Relaxed crystal structures

Ca3Ga8 (Immm), relaxed in r2SCAN:
{"group": "Immm", "cell": {"a": 4.256, "b": 4.312, "c": 25.494}, "sites": [["Ca", "2a", 0, 0, 0], ["Ca", "4j", 0.5, 0, 0.1449], ["Ga", "4i", 0, 0, 0.2498], ["Ga", "4i", 0, 0, 0.4519], ["Ga", "4j", 0.5, 0, 0.309], ["Ga", "4j", 0.5, 0, 0.4054]]}

CaGa3 (Pm-3m), relaxed in r2SCAN:
{"group": "Pm-3m", "cell": {"a": 4.289}, "sites": [["Ca", "1a", 0, 0, 0], ["Ga", "3c", 0, 0.5, 0.5]]}

CaPt2Ga7 (I4/mmm), relaxed in r2SCAN:
{"group": "I4/mmm", "cell": {"a": 4.309, "c": 19.67}, "sites": [["Ca", "2b", 0, 0, 0.5], ["Pt", "4e", 0, 0, 0.3267], ["Ga", "2a", 0, 0, 0], ["Ga", "4d", 0, 0.5, 0.25], ["Ga", "8g", 0, 0.5, 0.1057]]}

CaZn3Ga2 (P6/mmm), relaxed in r2SCAN:
{"group": "P6/mmm", "cell": {"a": 5.515, "c": 4.118}, "sites": [["Ca", "1a", 0, 0, 0], ["Ga", "2c", "1/3", "2/3", 0], ["Zn", "3g", 0.5, 0, 0.5]]}

CaZn3Ga2 (Cmmm), relaxed in r2SCAN:
{"group": "Cmmm", "cell": {"a": 5.572, "b": 9.294, "c": 4.152}, "sites": [["Ca", "2a", 0, 0, 0], ["Zn", "4i", 0, 0.3417, 0], ["Zn", "2c", 0.5, 0, 0.5], ["Ga", "4f", 0.25, 0.25, 0.5]]}

CaGa3 (Pm-3m), relaxed in PBEsol:
{"group": "Pm-3m", "cell": {"a": 4.25}, "sites": [["Ca", "1a", 0, 0, 0], ["Ga", "3c", 0, 0.5, 0.5]]}

CaZnGa (P-6m2), relaxed in PBEsol:
{"group": "P-6m2", "cell": {"a": 4.446, "c": 3.58}, "sites": [["Ca", "1a", 0, 0, 0], ["Ga", "1d", "1/3", "2/3", 0.5], ["Zn", "1f", "2/3", "1/3", 0.5]]}

CaZnGa (P-6m2), relaxed in r2SCAN:
{"group": "P-6m2", "cell": {"a": 4.46, "c": 3.682}, "sites": [["Ca", "1a", 0, 0, 0], ["Ga", "1d", "1/3", "2/3", 0.5], ["Zn", "1f", "2/3", "1/3", 0.5]]}

CaZn2Ga2 (I4/mmm), relaxed in PBEsol:
{"group": "I4/mmm", "cell": {"a": 4.153, "c": 10.687}, "sites": [["Ca", "2a", 0, 0, 0], ["Zn", "4d", 0, 0.5, 0.25], ["Ga", "4e", 0, 0, 0.3848]]}

CaHgGa (P-6m2), relaxed in r2SCAN:
{"group": "P-6m2", "cell": {"a": 4.666, "c": 3.687}, "sites": [["Ca", "1a", 0, 0, 0], ["Ga", "1d", "1/3", "2/3", 0.5], ["Hg", "1f", "2/3", "1/3", 0.5]]}

CaGa7 (Fm-3m), relaxed in PBEsol:
{"group": "Fm-3m", "cell": {"a": 8.418}, "sites": [["Ca", "4a", 0, 0, 0], ["Ga", "4b", 0.5, 0.5, 0.5], ["Ga", "24d", 0, 0.25, 0.25]]}

CaZnGa (Imm2), relaxed in r2SCAN:
{"group": "Imm2", "cell": {"a": 4.47, "b": 7.186, "c": 7.72}, "sites": [["Ca", "2a", 0, 0, 0.54], ["Ca", "2b", 0, 0.5, 0.4661], ["Ga", "4d", 0, 0.1959, 0.17], ["Zn", "4d", 0, 0.2938, 0.8389]]}

CaZnGa (Imm2), relaxed in PBEsol:
{"group": "Imm2", "cell": {"a": 4.444, "b": 7.1, "c": 7.654}, "sites": [["Ca", "2a", 0, 0, 0.54], ["Ca", "2b", 0, 0.5, 0.4624], ["Ga", "4d", 0, 0.1959, 0.1671], ["Zn", "4d", 0, 0.2971, 0.837]]}
